Relaxed structures from a DFT study of an N vacancy near the interface of Si3N4 on the polar faces of GaN

They can include metastable forms and reference structures, such as a clean host or a free molecule. Learned potentials proposed many of the starting structures, and made any amorphous part.

A periodic cell (Ga75H21N145Si50, charge +1), relaxed in r2SCAN:
291
Lattice="11.4786 0 0 -0.4415 11.4701 0 -0.2932 -0.2245 23.9293" pbc="T T T"
H 7.236 10.339 0.012
N 10.176 1.266 0.452
N 0.051 6.651 0.535
N 9.201 4.448 0.678
N 1.706 0.455 0.824
N 7.012 1.991 0.791
N 3.863 2.738 0.843
N 0.782 3.591 0.837
N 6.149 5.006 0.769
N 2.185 8.881 0.829
N 10.556 9.661 0.779
N 4.339 11.116 0.794
N 3.072 5.797 0.853
N 8.319 7.383 0.91
N 5.278 8.1 0.889
N 7.436 10.429 0.999
Ga 8.749 2.534 1.258
Ga 10.15 7.866 1.343
Ga 9.248 10.992 1.316
Ga 0.427 1.701 1.364
Ga 5.712 3.194 1.416
Ga 10.968 4.899 1.422
Ga 4.762 6.285 1.417
Ga 1.801 7.052 1.364
Ga 0.857 10.207 1.382
Ga 6.559 0.302 1.464
Ga 3.39 0.922 1.454
Ga 2.603 4.109 1.468
Ga 7.86 5.591 1.465
Ga 7.013 8.64 1.55
Ga 3.933 9.36 1.493
N 0.365 1.756 3.333
N 8.805 2.525 3.267
N 10.975 4.849 3.338
N 1.698 7.106 3.345
N 10.112 7.863 3.303
N 9.227 10.955 3.291
N 6.544 0.215 3.406
N 3.481 0.962 3.401
N 5.663 3.276 3.37
N 2.578 4.019 3.406
N 7.882 5.568 3.38
N 4.82 6.333 3.383
N 3.916 9.381 3.409
N 0.822 10.141 3.354
N 7.01 8.63 3.453
Ga 1.688 0.464 3.989
Ga 10.099 1.252 3.987
Ga 7.021 2.013 3.965
Ga 3.907 2.748 4.025
Ga 0.81 3.524 3.996
Ga 9.218 4.285 3.983
Ga 6.107 5.046 4.018
Ga 3.028 5.824 3.982
Ga -0.046 6.62 4.013
Ga 8.357 7.354 4.015
Ga 2.126 8.879 4.017
Ga 10.537 9.664 3.97
Ga 7.465 10.442 4.007
Ga 5.236 8.101 4.053
Ga 4.351 11.173 4.055
N 10.091 1.23 5.948
N 7.007 1.994 5.93
N 9.212 4.28 5.933
N 3.016 5.815 5.943
N 10.524 9.658 5.929
N 1.683 0.464 5.959
N 3.899 2.749 5.973
N 0.806 3.517 5.951
N 6.111 5.039 5.959
N -0.07 6.593 5.96
N 8.339 7.354 5.956
N 5.222 8.107 5.986
N 2.124 8.886 5.965
N 7.453 10.423 5.956
N 4.341 11.169 5.997
Ga 6.557 0.215 6.599
Ga 3.441 0.971 6.617
Ga 0.373 1.736 6.62
Ga 8.762 2.493 6.583
Ga 5.67 3.246 6.585
Ga 2.575 4.03 6.589
Ga 10.977 4.797 6.583
Ga 7.88 5.56 6.556
Ga 4.778 6.31 6.587
Ga 1.709 7.097 6.589
Ga 10.099 7.89 6.595
Ga 6.998 8.637 6.574
Ga 3.887 9.381 6.607
Ga 0.801 10.159 6.618
Ga 9.213 10.92 6.609
N 8.749 2.483 8.535
N 5.656 3.226 8.536
N 2.57 4.019 8.547
N 10.982 4.791 8.539
N 7.868 5.561 8.496
N 4.772 6.292 8.532
N 1.706 7.096 8.534
N 10.096 7.912 8.546
N 6.979 8.634 8.518
N 3.872 9.361 8.549
N 6.537 0.193 8.56
N 3.43 0.964 8.573
N 0.373 1.724 8.595
N 0.796 10.15 8.593
N 9.203 10.913 8.569
Ga 9.192 4.283 9.102
Ga 6.103 5.011 9.126
Ga -0.067 6.608 9.12
Ga 8.319 7.359 9.095
Ga 5.212 8.085 9.126
Ga 10.075 1.22 9.216
Ga 6.984 1.972 9.188
Ga 3.884 2.744 9.204
Ga 0.828 3.507 9.219
Ga 3 5.8 9.183
Ga 2.114 8.869 9.223
Ga 7.437 10.403 9.197
Ga 4.308 11.144 9.172
Ga 1.691 0.44 9.279
Ga 10.524 9.689 9.293
N 9.18 4.303 11.033
N -0.077 6.632 11.046
N 8.316 7.369 11.014
N 6.099 4.966 11.076
N 2.984 5.795 11.132
N 5.205 8.041 11.066
N 4.259 11.092 11.108
N 10.052 1.229 11.161
N 6.98 1.947 11.166
N 3.873 2.74 11.161
N 0.821 3.517 11.216
N 2.109 8.845 11.198
N 7.42 10.392 11.16
N 1.69 0.416 11.267
N 10.516 9.74 11.333
Ga 10.95 4.848 11.573
Ga 7.837 5.592 11.61
Ga 6.462 0.137 11.728
Ga 8.756 2.534 11.713
Ga 4.775 6.241 11.686
Ga 10.064 7.895 11.7
Ga 6.961 8.591 11.657
Ga 3.903 9.287 11.74
Ga 5.643 3.196 11.754
Ga 1.665 7.048 11.793
Ga 3.463 0.95 11.861
Ga 0.338 1.708 11.851
Ga 2.59 4.041 11.9
Ga 0.867 10.106 12.01
Ga 9.095 11.006 11.988
H 3.679 1.069 13.442
H 0.243 1.557 13.401
N 10.779 5.158 13.518
N 8.031 5.704 13.517
N 6.92 8.256 13.546
N 6.062 -0.074 13.558
N 8.941 2.929 13.61
N 4.981 6.08 13.591
N 9.942 7.758 13.611
N 1.393 7.103 13.723
N 2.943 4.239 13.785
N 3.987 8.68 13.753
N 8.995 0.001 13.888
N 5.56 3.085 13.85
H -0.026 4.495 13.929
Si 9.151 4.564 13.961
Si 8.307 7.345 14.018
H 6.538 3.321 14.054
H 4.219 9.616 14.127
N 1.408 9.768 14.091
Si -0.224 6.79 14.181
Si 5.43 7.6 14.175
Si 4.555 4.608 14.329
H 0.413 2.638 14.461
Si 2.326 8.327 14.512
Si 5.607 1.259 14.581
Si 6.992 11.116 14.569
Si 8.845 1.587 14.667
N 0.527 3.404 15.14
Si 2.173 3.881 15.248
N 7.246 1.323 15.29
Si 0.783 10.487 15.44
N 1.373 0.702 15.648
H 9.718 10.223 15.566
N 3.3 2.668 15.839
N 9.222 4.638 15.756
N 8.329 7.511 15.763
N 4.636 0.404 15.911
N -0.397 6.567 15.911
N 5.63 7.63 15.888
N 6.642 10.097 15.906
N 10.04 1.871 15.98
H 8.353 4.225 16.111
N 4.733 4.747 16.066
N 10.541 10.525 16.079
Si 10.635 3.481 16.177
N 2.751 8.063 16.208
Si 2.971 1.109 16.299
N 2.014 5.237 16.384
Si 9.459 6.436 16.414
Si 7.04 8.479 16.421
Si -0.19 0.813 16.488
Si 4.337 7.922 16.896
Si 5.306 10.814 16.904
H 6.414 1.985 17.023
Si 4.517 3.256 16.951
Si 0.584 5.761 17.126
N 1.22 9.983 17.069
Si 3.51 5.348 17.196
N 11.084 4.227 17.613
N 4.253 9.555 17.563
N 5.706 2.312 17.689
Si 2.517 9.158 17.69
Si -0.31 10.186 17.811
H 6.81 6.047 17.9
N 2.642 1.317 17.963
N 9.375 6.47 18.073
N 4.081 6.677 18.088
N 7.144 8.739 18.133
N 6.886 0.085 18.156
N -0.078 0.449 18.181
N 3.521 3.96 18.181
H 2.202 0.559 18.46
N 0.645 6.87 18.487
Si 2.679 2.721 18.946
Si 7.931 6.017 18.859
Si 7.426 10.343 18.862
Si 5.949 1.254 19.128
Si 10.095 3.944 19.082
H 8.631 2.256 19.164
N 9.643 2.279 19.19
Si 10.616 6.619 19.256
N 8.377 4.456 19.365
N 2.087 8.89 19.439
Si 10.357 0.778 19.534
N 9.022 10.718 19.533
Si 6.536 8.141 19.718
Si 4.295 6.29 19.817
Si 10.301 9.482 19.846
N 5.007 -0.052 19.958
N 1.29 3.039 19.958
N 10.987 5.095 20.016
Si 1.61 7.286 19.969
N 3.805 2.324 20.153
N 5.448 4.92 20.157
N 2.569 5.865 20.237
N 9.964 7.879 20.194
N 6.42 2.487 20.335
N 7.558 6.909 20.282
N 4.925 7.935 20.26
N 6.684 9.765 20.306
N 2.179 0.324 20.539
Si 7.127 4.055 20.454
Si 1.143 4.677 20.605
Si 1.775 10.082 20.743
Si 3.815 0.764 20.813
Si 4.911 3.385 20.75
Si 4.835 9.763 20.821
N 0.042 9.902 21.033
Si 1.164 1.618 21.079
N 11.018 0.968 21.201
Si 8.792 7.45 21.436
H -0.264 10.741 21.532
N 0.737 7.363 21.568
H 0.259 8.27 21.604
N 3.216 9.889 21.742
Si 7.331 10.15 21.9
N 8.392 0.352 22.123
N 7.385 4.324 22.176
N 0.789 4.842 22.306
N 9.587 6.078 22.324
N 8.34 8.84 22.272
N 4.55 3.66 22.41
N 5.606 10.184 22.403
H 7.579 0.878 22.466
N 4.129 0.963 22.483
Si 9.823 1.31 22.546
N 1.715 2.331 22.544
N 10.143 3.08 22.521
H 5.522 6.142 22.561
Si -0.132 6.253 22.651
Si 8.993 4.443 22.834
Si 0.41 3.376 23.049
Si 5.808 4.747 22.955
Si 4.126 10.861 22.986
Si 3.465 2.43 23.054
H 1.955 8.654 23.738
H 10.188 9.419 23.686
H 7.976 7.281 23.826
H 5.014 7.922 23.798

A periodic cell (Ga75H21N145Si50, charge -1), relaxed in r2SCAN:
291
Lattice="11.4786 0 0 -0.4415 11.4701 0 -0.2932 -0.2245 23.9293" pbc="T T T"
H 7.227 10.33 0.021
N 10.175 1.258 0.445
N 0.048 6.64 0.544
N 9.194 4.433 0.674
N 1.7 0.449 0.837
N 7.009 1.985 0.796
N 3.857 2.738 0.833
N 0.775 3.582 0.836
N 6.149 5.002 0.754
N 2.182 8.874 0.829
N 10.554 9.652 0.779
N 4.331 11.118 0.793
N 3.069 5.793 0.861
N 8.316 7.376 0.915
N 5.276 8.098 0.888
N 7.43 10.424 1.007
Ga 8.754 2.523 1.244
Ga 10.148 7.856 1.339
Ga 9.245 10.99 1.305
Ga 3.388 0.923 1.447
Ga 0.416 1.695 1.357
Ga 5.708 3.193 1.401
Ga 10.961 4.891 1.414
Ga 4.765 6.278 1.406
Ga 1.795 7.045 1.362
Ga 0.853 10.199 1.381
Ga 6.55 0.296 1.461
Ga 2.595 4.101 1.461
Ga 7.859 5.582 1.454
Ga 7.012 8.634 1.55
Ga 3.93 9.36 1.487
N 0.361 1.75 3.334
N 8.803 2.517 3.265
N 10.972 4.842 3.336
N 1.697 7.099 3.348
N 10.11 7.856 3.304
N 9.225 10.948 3.289
N 6.541 0.209 3.407
N 3.479 0.959 3.4
N 5.66 3.271 3.363
N 2.575 4.012 3.403
N 7.88 5.561 3.375
N 4.82 6.327 3.378
N 3.915 9.375 3.407
N 0.82 10.133 3.355
N 7.007 8.623 3.455
Ga 1.686 0.459 3.986
Ga 10.095 1.245 3.988
Ga 7.019 2.009 3.962
Ga 3.906 2.744 4.025
Ga 0.807 3.518 3.995
Ga 9.215 4.277 3.981
Ga 6.106 5.04 4.017
Ga 3.028 5.816 3.98
Ga -0.049 6.611 4.014
Ga 8.356 7.346 4.015
Ga 2.125 8.871 4.018
Ga 10.534 9.656 3.971
Ga 7.463 10.436 4.006
Ga 5.234 8.094 4.054
Ga 4.348 11.168 4.054
N 10.088 1.223 5.949
N 7.004 1.989 5.929
N 0.805 3.511 5.948
N 9.211 4.275 5.93
N 3.018 5.807 5.943
N 10.523 9.649 5.929
N 1.683 0.457 5.956
N 3.9 2.744 5.973
N 6.111 5.033 5.956
N -0.071 6.585 5.959
N 8.339 7.346 5.955
N 5.223 8.098 5.986
N 2.125 8.877 5.965
N 7.451 10.415 5.955
N 4.34 11.161 5.995
Ga 6.556 0.209 6.603
Ga 3.441 0.965 6.622
Ga 0.373 1.73 6.625
Ga 8.76 2.49 6.59
Ga 5.67 3.243 6.595
Ga 2.573 4.023 6.599
Ga 10.975 4.788 6.59
Ga 7.88 5.553 6.564
Ga 4.78 6.3 6.598
Ga 1.708 7.087 6.595
Ga 10.098 7.881 6.605
Ga 6.999 8.628 6.581
Ga 3.888 9.373 6.613
Ga 0.8 10.15 6.622
Ga 9.211 10.911 6.616
N 8.748 2.483 8.537
N 5.657 3.228 8.542
N 10.981 4.782 8.537
N 7.868 5.555 8.497
N 4.778 6.281 8.54
N 1.707 7.083 8.535
N 6.983 8.623 8.52
N 3.876 9.352 8.548
N 6.536 0.188 8.559
N 3.432 0.958 8.572
N 0.374 1.718 8.591
N 2.567 4.009 8.553
N 10.096 7.902 8.551
N 0.796 10.137 8.587
N 9.2 10.901 8.569
Ga 9.193 4.286 9.129
Ga -0.068 6.593 9.138
Ga 8.32 7.346 9.121
Ga 5.218 8.077 9.141
Ga 10.073 1.212 9.217
Ga 6.983 1.968 9.2
Ga 3.886 2.739 9.222
Ga 0.822 3.501 9.242
Ga 6.116 5.007 9.161
Ga 3.003 5.79 9.197
Ga 2.116 8.857 9.23
Ga 7.433 10.394 9.21
Ga 4.307 11.136 9.183
Ga 1.69 0.429 9.282
Ga 10.525 9.681 9.31
N 9.18 4.316 11.045
N 8.321 7.356 11.031
N 10.049 1.218 11.145
N 6.121 4.967 11.109
N 2.991 5.781 11.137
N -0.078 6.616 11.052
N 5.216 8.032 11.071
N 4.256 11.084 11.111
N 1.687 0.398 11.245
N 6.977 1.945 11.162
N 3.878 2.735 11.17
N 0.814 3.506 11.231
N 2.119 8.826 11.188
N 7.404 10.383 11.164
N 10.518 9.735 11.332
Ga 10.943 4.842 11.644
Ga 6.454 0.144 11.746
Ga 8.764 2.536 11.718
Ga 7.857 5.597 11.713
Ga 4.78 6.237 11.707
Ga 10.069 7.887 11.725
Ga 6.973 8.575 11.693
Ga 5.649 3.194 11.783
Ga 1.662 7.032 11.805
Ga 3.909 9.275 11.754
Ga 3.449 0.939 11.872
Ga 0.334 1.684 11.855
Ga 2.587 4.03 11.924
Ga 0.885 10.087 12.033
Ga 9.081 11.004 11.994
H 3.571 1.063 13.44
H 0.254 1.478 13.395
N 6.018 -0.022 13.568
N 8.956 2.915 13.562
N 10.783 5.154 13.567
N 8.066 5.729 13.623
N 4.981 6.085 13.604
N 9.975 7.778 13.617
N 6.946 8.24 13.569
N 1.399 7.076 13.716
N 4.018 8.668 13.742
N 2.935 4.24 13.798
N 8.938 0.008 13.851
N 5.557 3.109 13.872
H -0.031 4.483 13.989
N 1.469 9.75 14.02
H 6.531 3.357 14.093
Si 9.14 4.53 14.088
Si 8.365 7.378 14.126
H 4.224 9.605 14.128
Si -0.226 6.786 14.226
Si 5.46 7.597 14.195
Si 4.537 4.623 14.349
H 0.452 2.571 14.487
Si 2.345 8.299 14.486
Si 5.62 1.305 14.625
Si 6.955 11.154 14.572
Si 8.854 1.608 14.666
H 9.763 10.38 15.111
N 0.543 3.344 15.153
N 7.253 1.348 15.296
Si 2.154 3.872 15.266
Si 0.785 10.436 15.372
N 1.455 0.631 15.652
N 10.549 10.549 15.733
N 9.211 4.307 15.757
N 8.42 7.824 15.81
N 4.638 0.443 15.937
N 10.088 1.775 15.928
N 3.316 2.68 15.852
N 5.656 7.647 15.909
N 6.559 10.158 15.907
N -0.39 6.742 15.953
N 4.688 4.787 16.078
Si 10.607 3.403 16.177
N 2.778 8.039 16.172
Si 2.974 1.119 16.315
H 9.119 5.132 16.334
Si -0.184 0.676 16.402
N 1.948 5.236 16.386
Si 7.019 8.579 16.424
Si 9.858 7.715 16.779
Si 4.335 7.941 16.898
Si 5.265 10.846 16.925
H 6.414 2.042 17.041
Si 4.509 3.297 16.966
N 1.063 9.79 16.99
Si 0.49 5.763 17.119
Si 3.442 5.373 17.193
N 11.073 4.223 17.596
N 4.191 9.582 17.552
Si -0.567 9.796 17.643
N 5.691 2.341 17.707
Si 2.435 9.137 17.66
H 6.846 6.108 17.834
N 2.564 1.325 17.97
N -0.227 0.207 18.052
N 9.442 6.584 18.05
N 4.046 6.693 18.09
N 7.104 8.78 18.143
N 6.892 0.105 18.181
N 3.49 3.981 18.189
H 1.951 0.617 18.353
N 0.632 6.857 18.525
H 8.814 2.185 18.588
Si 7.992 6.074 18.756
Si 2.664 2.725 18.948
Si 7.427 10.356 18.902
Si 10.093 3.938 19.044
Si 5.966 1.277 19.139
N 9.667 2.252 19.143
N 8.391 4.495 19.297
Si 10.605 6.624 19.321
Si 10.35 0.709 19.444
N 2.082 8.889 19.449
N 9 10.681 19.613
Si 6.529 8.136 19.714
Si 4.284 6.293 19.806
Si 10.39 9.475 19.869
N 5.016 -0.038 19.971
N 1.288 3.037 19.969
N 10.97 5.068 20.029
Si 1.61 7.284 19.974
N 3.808 2.337 20.146
N 5.445 4.934 20.15
N 2.568 5.859 20.248
N 7.572 6.908 20.238
N 6.428 2.518 20.332
N 4.919 7.93 20.266
N 9.993 7.88 20.301
N 6.661 9.757 20.328
Si 7.14 4.095 20.394
N 2.174 0.328 20.536
Si 1.135 4.673 20.602
Si 4.922 3.395 20.738
Si 1.77 10.084 20.747
Si 3.807 0.774 20.797
Si 4.833 9.764 20.825
N 11.002 0.973 21.149
Si 1.147 1.608 21.063
N 0.077 9.879 21.153
Si 8.771 7.44 21.442
N 0.763 7.344 21.601
H 0.3 8.263 21.65
N 3.215 9.89 21.746
H -0.223 10.704 21.665
Si 7.319 10.125 21.91
N 7.387 4.339 22.148
N 8.384 0.324 22.153
N 0.785 4.827 22.312
N 9.581 6.061 22.344
N 8.268 8.786 22.327
N 4.549 3.662 22.404
N 5.597 10.184 22.424
H 7.585 0.841 22.54
N 4.119 0.966 22.478
Si 9.82 1.295 22.494
N 1.7 2.314 22.545
N 10.135 3.065 22.522
H 5.517 6.149 22.561
Si -0.135 6.242 22.646
Si 8.988 4.434 22.82
Si 5.813 4.749 22.929
Si 3.456 2.431 23.038
Si 0.399 3.362 23.042
Si 4.117 10.864 22.976
H 1.946 8.647 23.736
H 10.195 9.407 23.686
H 7.974 7.303 23.832
H 5.019 7.926 23.797

A periodic cell (Ga75H21N145Si50, charge -3), relaxed in r2SCAN:
291
Lattice="11.4786 0 0 -0.4415 11.4701 0 -0.2932 -0.2245 23.9293" pbc="T T T"
H 7.241 10.339 0.002
N 10.182 1.281 0.436
N 0.055 6.669 0.513
N 9.195 4.47 0.656
N 1.708 0.466 0.82
N 7.011 2.003 0.777
N 3.862 2.755 0.834
N 0.78 3.609 0.827
N 6.15 5.019 0.76
N 3.076 5.808 0.843
N 2.186 8.891 0.813
N 10.557 9.672 0.761
N 4.335 11.125 0.776
N 8.317 7.399 0.893
N 5.278 8.11 0.876
N 7.435 10.441 0.989
Ga 8.755 2.544 1.243
Ga 10.154 7.873 1.328
Ga 9.251 11.009 1.304
Ga 3.393 0.935 1.443
Ga 0.424 1.714 1.351
Ga 5.713 3.204 1.406
Ga 10.962 4.917 1.409
Ga 4.765 6.294 1.413
Ga 1.798 7.06 1.35
Ga 0.856 10.216 1.371
Ga 6.557 0.313 1.451
Ga 2.598 4.121 1.461
Ga 7.864 5.607 1.455
Ga 7.014 8.652 1.542
Ga 3.932 9.372 1.48
N 0.368 1.76 3.323
N 8.804 2.531 3.255
N 10.975 4.851 3.329
N 1.701 7.109 3.334
N 10.114 7.867 3.292
N 0.824 10.143 3.344
N 9.23 10.959 3.281
N 6.545 0.22 3.396
N 3.485 0.967 3.392
N 5.664 3.28 3.361
N 2.579 4.023 3.399
N 7.882 5.576 3.37
N 4.821 6.336 3.378
N 7.009 8.634 3.445
N 3.918 9.385 3.398
Ga 1.691 0.467 3.982
Ga 10.099 1.257 3.979
Ga 7.026 2.018 3.963
Ga 3.91 2.752 4.023
Ga 0.809 3.527 3.994
Ga 9.219 4.288 3.979
Ga 6.112 5.049 4.017
Ga 3.029 5.826 3.983
Ga -0.046 6.62 4.006
Ga 8.361 7.359 4.011
Ga 2.128 8.879 4.012
Ga 10.538 9.665 3.967
Ga 7.469 10.447 4.004
Ga 5.237 8.104 4.051
Ga 4.354 11.176 4.051
N 10.097 1.223 5.944
N 7.009 1.989 5.931
N 0.814 3.51 5.95
N 9.217 4.275 5.931
N 3.023 5.808 5.945
N 10.533 9.648 5.929
N 1.693 0.458 5.953
N 3.906 2.744 5.973
N 6.116 5.035 5.958
N -0.062 6.584 5.954
N 8.343 7.347 5.953
N 5.228 8.101 5.986
N 2.132 8.878 5.961
N 7.457 10.415 5.956
N 4.345 11.162 5.994
Ga 6.563 0.209 6.601
Ga 3.446 0.966 6.623
Ga 0.381 1.728 6.623
Ga 8.768 2.488 6.583
Ga 5.676 3.244 6.593
Ga 2.578 4.023 6.598
Ga 10.982 4.788 6.587
Ga 7.888 5.553 6.562
Ga 4.785 6.303 6.595
Ga 1.712 7.09 6.594
Ga 10.105 7.878 6.597
Ga 7.005 8.627 6.578
Ga 3.892 9.374 6.611
Ga 0.81 10.153 6.622
Ga 9.22 10.912 6.609
N 8.756 2.473 8.538
N 5.661 3.224 8.546
N 10.988 4.773 8.542
N 7.873 5.547 8.501
N 4.78 6.28 8.543
N 1.712 7.082 8.54
N 10.102 7.889 8.549
N 6.988 8.614 8.525
N 6.542 0.18 8.565
N 3.438 0.955 8.582
N 0.385 1.707 8.599
N 2.574 4.005 8.558
N 3.878 9.348 8.554
N 0.81 10.139 8.597
N 9.211 10.893 8.572
Ga 9.199 4.273 9.119
Ga -0.062 6.585 9.133
Ga 8.328 7.336 9.116
Ga 5.22 8.073 9.139
Ga 10.085 1.205 9.207
Ga 6.99 1.964 9.192
Ga 3.892 2.736 9.221
Ga 0.83 3.489 9.237
Ga 6.119 5.005 9.152
Ga 3.006 5.786 9.193
Ga 2.119 8.854 9.24
Ga 7.443 10.384 9.194
Ga 4.313 11.13 9.178
Ga 1.701 0.425 9.302
Ga 10.541 9.662 9.295
N 9.184 4.284 11.044
N 8.328 7.334 11.033
N 6.124 4.961 11.104
N 2.994 5.77 11.139
N -0.07 6.593 11.054
N 5.218 8.027 11.075
N 4.268 11.072 11.118
N 10.064 1.196 11.152
N 6.987 1.933 11.164
N 3.89 2.732 11.181
N 0.826 3.482 11.233
N 2.121 8.821 11.208
N 7.425 10.364 11.166
N 1.719 0.393 11.299
N 10.544 9.704 11.337
Ga 10.951 4.813 11.621
Ga 6.471 0.125 11.715
Ga 8.772 2.509 11.716
Ga 7.864 5.569 11.696
Ga 4.782 6.228 11.697
Ga 10.078 7.86 11.722
Ga 6.979 8.554 11.687
Ga 5.664 3.195 11.779
Ga 1.668 7.024 11.803
Ga 3.91 9.266 11.761
Ga 3.49 0.941 11.868
Ga 0.348 1.674 11.875
Ga 2.586 4.023 11.921
Ga 9.125 10.955 11.904
Ga 0.892 10.078 12.081
H 0.236 1.478 13.415
N 6.088 -0.055 13.542
H 3.851 1.12 13.475
N 10.785 5.088 13.544
N 8.968 2.852 13.572
N 8.056 5.664 13.614
N 4.959 6.08 13.599
N 9.963 7.706 13.616
N 6.938 8.199 13.56
N 1.39 7.069 13.717
N 2.92 4.222 13.801
N 3.992 8.672 13.757
N 5.558 3.115 13.862
N 9.018 -0.069 13.997
H -0.039 4.412 13.978
H 6.525 3.357 14.106
Si 9.146 4.478 14.077
Si 8.344 7.313 14.104
N 1.391 9.752 14.091
Si -0.227 6.712 14.197
Si 5.44 7.587 14.19
H 4.204 9.601 14.153
Si 4.524 4.614 14.339
Si 2.305 8.306 14.508
Si 5.532 1.277 14.551
H 0.452 2.504 14.556
H 9.272 10.888 14.587
Si 6.932 11.154 14.628
Si 8.841 1.645 14.779
N 0.532 3.314 15.178
N 7.215 1.34 15.272
Si 2.147 3.838 15.27
Si 0.694 10.461 15.451
N 1.418 0.639 15.718
N 9.198 4.234 15.746
N 3.322 2.654 15.837
N 8.383 7.723 15.793
N 4.623 0.406 15.911
N -0.41 6.568 15.908
N 5.654 7.633 15.901
N 6.554 10.131 15.915
N 10.082 1.728 16.001
N 10.467 10.531 16.016
N 4.683 4.779 16.065
Si 10.601 3.35 16.214
N 2.78 7.995 16.174
Si 2.965 1.098 16.334
H 9.032 5.026 16.35
N 1.951 5.193 16.401
Si 7.026 8.55 16.416
Si -0.187 0.655 16.634
Si 9.84 7.529 16.688
Si 4.505 3.287 16.946
Si 4.337 7.922 16.886
Si 5.252 10.839 16.921
H 6.414 2.035 17.02
N 1.083 9.734 16.996
Si 0.487 5.687 17.124
Si 3.449 5.362 17.194
Si 10.893 9.459 17.389
N 4.198 9.563 17.537
N 11.048 4.177 17.628
N 5.692 2.343 17.68
Si 2.46 9.112 17.658
H 6.819 6.132 17.847
N 2.649 1.284 18.005
N 9.425 6.522 18.028
N 6.857 0.113 18.148
N 4.06 6.684 18.084
N 7.141 8.796 18.126
N 3.51 3.973 18.185
N 0.023 0.708 18.282
H 1.797 0.759 18.273
N 0.624 6.853 18.483
Si 7.969 6.097 18.765
Si 2.686 2.712 18.945
Si 7.441 10.404 18.853
Si 5.952 1.305 19.118
Si 10.046 3.951 19.067
N 9.559 2.318 19.308
N 8.365 4.544 19.335
Si 10.597 6.634 19.293
N 2.105 8.88 19.419
Si 10.382 0.832 19.492
N 9.03 10.772 19.478
H 8.613 2.312 19.668
Si 6.546 8.183 19.698
Si 10.358 9.539 19.661
Si 4.283 6.326 19.804
Si 1.598 7.299 19.947
N 5.028 -0.014 19.965
N 1.323 3.061 19.977
N 10.967 5.096 20.018
N 3.842 2.346 20.139
N 5.435 4.966 20.158
N 2.566 5.89 20.235
N 7.568 6.949 20.235
N 9.97 7.943 20.194
N 4.933 7.969 20.239
N 6.444 2.557 20.316
N 6.691 9.805 20.296
Si 7.109 4.163 20.413
N 2.196 0.359 20.571
Si 1.133 4.689 20.59
Si 4.926 3.416 20.745
Si 1.772 10.115 20.682
Si 3.823 0.791 20.807
Si 4.841 9.796 20.803
N 0.055 9.929 20.923
Si 1.157 1.629 21.072
N 11.021 0.978 21.221
Si 8.795 7.503 21.401
H -0.277 10.757 21.424
H 0.241 8.299 21.55
N 0.728 7.392 21.551
N 3.218 9.913 21.71
Si 7.33 10.173 21.889
N 8.391 0.374 22.123
N 7.379 4.384 22.154
N 0.789 4.867 22.296
N 9.583 6.114 22.308
N 8.299 8.847 22.289
N 4.553 3.683 22.405
N 5.604 10.205 22.396
H 7.586 0.893 22.492
N 4.144 0.991 22.482
Si 9.84 1.324 22.526
N 1.717 2.355 22.543
N 10.14 3.108 22.517
H 5.499 6.167 22.567
Si -0.137 6.282 22.626
Si 8.991 4.479 22.811
Si 5.809 4.772 22.946
Si 3.461 2.45 23.043
Si 0.408 3.4 23.035
Si 4.12 10.877 22.964
H 1.952 8.665 23.72
H 10.192 9.433 23.668
H 7.974 7.308 23.809
H 5.017 7.931 23.786
